Relaxed structures: R-3m KLaTe2(11-20) on R-3m Bi2Te3(0001)

2 cells of KLaTe2(11-20) on 8 of Bi2Te3(0001), with [1-10-1] along [1-210]; the film is strained by +4.6% and −2.8% in the plane and −0.6% along its normal. The learned potential PET-MAD placed the film on the substrate, for up to three pairs of terminations. DFT then relaxed up to 6 Å on each side of the interface, with the rest of the substrate held and the rest of the film rigid, and the same atoms of each slab alone.

The interface (48 Bi, 16 K, 16 La and 104 Te atoms), relaxed in r2SCAN+rVV10:
184
Lattice="-8.7864 0 0 4.3932 -15.2184 0 0 0 61.44" pbc="T T F"
Te -4.386 -15.213 6.751
Te 0.007 -15.213 6.751
Te -2.189 -11.409 6.751
Te 2.204 -11.409 6.751
Te -4.386 -7.604 6.751
Te 0.007 -7.604 6.751
Te -6.583 -3.8 6.751
Te -2.189 -3.8 6.751
Bi -2.19 -13.945 8.458
Bi 2.203 -13.945 8.458
Bi -4.386 -10.141 8.458
Bi 0.007 -10.141 8.458
Bi -6.583 -6.336 8.458
Bi -2.19 -6.336 8.458
Bi -4.386 -2.531 8.458
Bi 0.007 -2.531 8.458
Te -4.39 -12.678 10.522
Te 0.003 -12.678 10.522
Te -2.193 -8.873 10.522
Te 2.2 -8.873 10.522
Te -4.39 -5.069 10.522
Te 0.003 -5.069 10.522
Te -6.586 -1.264 10.522
Te -2.193 -1.264 10.522
Bi -2.197 -11.414 12.558
Bi 2.197 -11.414 12.558
Bi -4.393 -7.609 12.558
Bi 0 -7.609 12.558
Bi -6.59 -3.805 12.558
Bi -2.197 -3.805 12.558
Bi -4.393 0 12.558
Bi 0 0 12.558
Te -2.197 -13.95 14.277
Te 2.197 -13.95 14.277
Te -4.393 -10.146 14.277
Te 0 -10.146 14.277
Te -6.59 -6.341 14.277
Te -2.197 -6.341 14.277
Te -4.393 -2.536 14.277
Te 0 -2.536 14.277
Te -4.393 -12.682 17.29
Te 0 -12.682 17.29
Te -2.197 -8.877 17.29
Te 2.197 -8.877 17.29
Te -4.393 -5.073 17.29
Te 0 -5.073 17.29
Te -6.59 -1.268 17.29
Te -2.197 -1.268 17.29
Bi -2.197 -11.414 19.009
Bi 2.197 -11.414 19.009
Bi -4.393 -7.609 19.009
Bi 0 -7.609 19.009
Bi -6.59 -3.805 19.009
Bi -2.197 -3.805 19.009
Bi -4.393 0 19.009
Bi 0 0 19.009
Te -2.197 -13.95 21.047
Te 2.197 -13.95 21.047
Te -4.393 -10.146 21.047
Te 0 -10.146 21.047
Te -6.59 -6.341 21.047
Te -2.197 -6.341 21.047
Te -4.393 -2.536 21.047
Te 0 -2.536 21.047
Bi -4.393 -12.682 23.086
Bi 0 -12.682 23.086
Bi -2.197 -8.877 23.086
Bi 2.197 -8.877 23.086
Bi -4.393 -5.073 23.086
Bi 0 -5.073 23.086
Bi -6.59 -1.268 23.086
Bi -2.197 -1.268 23.086
Te -2.197 -11.414 24.805
Te 2.197 -11.414 24.805
Te -4.393 -7.609 24.805
Te 0 -7.609 24.805
Te -6.59 -3.805 24.805
Te -2.197 -3.805 24.805
Te -4.393 0 24.805
Te 0 0 24.805
Te -2.197 -13.95 27.817
Te 2.197 -13.95 27.817
Te -4.393 -10.146 27.817
Te 0 -10.146 27.817
Te -6.59 -6.341 27.817
Te -2.197 -6.341 27.817
Te -4.393 -2.536 27.817
Te 0 -2.536 27.817
Bi -4.393 -12.682 29.536
Bi 0 -12.682 29.536
Bi -2.197 -8.877 29.536
Bi 2.197 -8.877 29.536
Bi -4.393 -5.073 29.536
Bi 0 -5.073 29.536
Bi -6.59 -1.268 29.536
Bi -2.197 -1.268 29.536
Te 2.197 -11.407 31.549
Te -0.025 -15.204 31.623
Te -2.203 -11.431 31.573
Te -4.391 -7.582 31.562
Te -0.013 -7.629 31.6
Te -6.608 -3.805 31.604
Te -2.19 -3.793 31.569
Te -8.756 0 31.594
Bi -2.166 -13.962 33.59
Bi -4.459 -10.175 33.631
Bi 0.081 -10.149 33.596
Bi -2.276 -6.363 33.588
Bi -0.052 -2.497 33.581
Bi 2.187 -13.993 33.663
Bi -6.52 -6.368 33.656
Bi -4.359 -2.555 33.687
Te -2.178 -8.88 35.263
Te 0.001 -5.079 35.264
Te -6.605 -1.28 35.283
Te 0.048 -12.719 35.375
Te -4.444 -12.62 35.408
Te 2.19 -8.894 35.4
Te -4.4 -5.086 35.406
Te -2.203 -1.238 35.435
Te -4.261 -14.8 38.377
La 2.102 -12.772 38.377
Te -0.347 -10.787 38.447
Te -2.566 -3.294 38.417
K -3.432 -8.97 38.497
Te -6.39 -7.037 38.475
K -5.544 -1.395 38.549
La -0.091 -5.177 38.599
Te 0.703 -14.528 40.613
K -2.298 -12.794 40.611
Te -5.28 -11.04 40.615
La 1.025 -8.981 40.617
La -1.214 -1.366 40.6
Te -1.526 -6.991 40.712
K -4.479 -5.166 40.712
Te -7.456 -3.359 40.718
Te -4.189 -14.808 43.017
La 2.101 -12.786 43.018
Te -0.394 -10.759 43.018
K -3.391 -8.976 43.017
Te -6.386 -7.198 43.017
La -0.096 -5.176 43.018
Te -2.591 -3.15 43.018
K -5.588 -1.367 43.017
Te 0.704 -14.564 45.349
K -2.293 -12.781 45.348
Te -5.288 -11.003 45.348
La 1.002 -8.981 45.35
Te -1.493 -6.955 45.349
K -4.49 -5.172 45.348
Te -7.484 -3.394 45.348
La -1.194 -1.372 45.35
Te -4.189 -14.808 47.68
La 2.101 -12.786 47.681
Te -0.394 -10.759 47.681
K -3.391 -8.976 47.679
Te -6.386 -7.198 47.68
La -0.096 -5.176 47.681
Te -2.591 -3.15 47.681
K -5.588 -1.367 47.679
Te 0.704 -14.564 50.012
K -2.293 -12.781 50.011
Te -5.288 -11.003 50.011
La 1.002 -8.981 50.013
Te -1.493 -6.955 50.012
K -4.49 -5.172 50.011
Te -7.484 -3.394 50.011
La -1.194 -1.372 50.013
Te -4.149 -14.756 52.327
Te -0.428 -10.808 52.335
Te -6.346 -7.147 52.327
Te -2.624 -3.199 52.335
K -3.388 -8.981 52.383
K -5.585 -1.371 52.383
La 2.103 -12.788 52.497
La -0.094 -5.178 52.497
La 1.012 -8.979 54.365
La -1.185 -1.369 54.365
K -2.287 -12.789 54.641
K -4.484 -5.18 54.641
Te 0.783 -14.709 54.694
Te -5.356 -10.867 54.689
Te -1.413 -7.1 54.694
Te -7.553 -3.258 54.689

The strained slab of R-3m KLaTe2(11-20) alone (16 K, 16 La and 32 Te atoms), relaxed in r2SCAN+rVV10:
64
Lattice="-8.7864 0 0 4.3932 -15.2184 0 0 0 30.24" pbc="T T F"
Te -4.279 -14.697 6.948
Te -0.308 -10.877 6.945
Te -6.475 -7.087 6.949
Te -2.506 -3.269 6.947
K -3.394 -8.987 6.985
K -5.585 -1.384 6.983
La 2.1 -12.787 7.248
La -0.097 -5.178 7.248
K -2.294 -12.786 9.228
La 0.998 -8.982 9.167
K -4.492 -5.177 9.234
La -1.197 -1.373 9.167
Te 0.651 -14.609 9.303
Te -5.243 -10.965 9.307
Te -1.546 -7 9.303
Te -7.44 -3.356 9.307
Te -4.197 -14.809 11.624
La 2.093 -12.787 11.626
Te -0.402 -10.761 11.625
K -3.399 -8.978 11.624
Te -6.394 -7.2 11.624
La -0.104 -5.178 11.626
Te -2.599 -3.152 11.625
K -5.596 -1.369 11.624
Te 0.696 -14.566 13.957
K -2.301 -12.783 13.955
Te -5.296 -11.005 13.956
La 0.994 -8.983 13.957
Te -1.501 -6.956 13.957
K -4.497 -5.173 13.955
Te -7.492 -3.395 13.956
La -1.202 -1.373 13.957
Te -4.197 -14.809 16.287
La 2.093 -12.787 16.288
Te -0.402 -10.761 16.288
K -3.399 -8.978 16.287
Te -6.394 -7.2 16.287
La -0.104 -5.178 16.288
Te -2.599 -3.152 16.288
K -5.596 -1.369 16.287
Te 0.696 -14.566 18.62
K -2.301 -12.783 18.618
Te -5.296 -11.005 18.619
La 0.994 -8.983 18.62
Te -1.501 -6.956 18.62
K -4.497 -5.173 18.618
Te -7.492 -3.395 18.619
La -1.202 -1.373 18.62
Te -4.157 -14.758 20.934
Te -0.436 -10.81 20.942
Te -6.354 -7.149 20.934
Te -2.632 -3.201 20.942
K -3.396 -8.982 20.99
K -5.593 -1.373 20.99
La 2.095 -12.789 21.104
La -0.102 -5.18 21.104
La 1.004 -8.98 22.972
La -1.193 -1.371 22.972
K -2.295 -12.791 23.248
K -4.492 -5.181 23.248
Te 0.775 -14.71 23.302
Te -5.364 -10.869 23.296
Te -1.421 -7.101 23.302
Te -7.561 -3.26 23.296
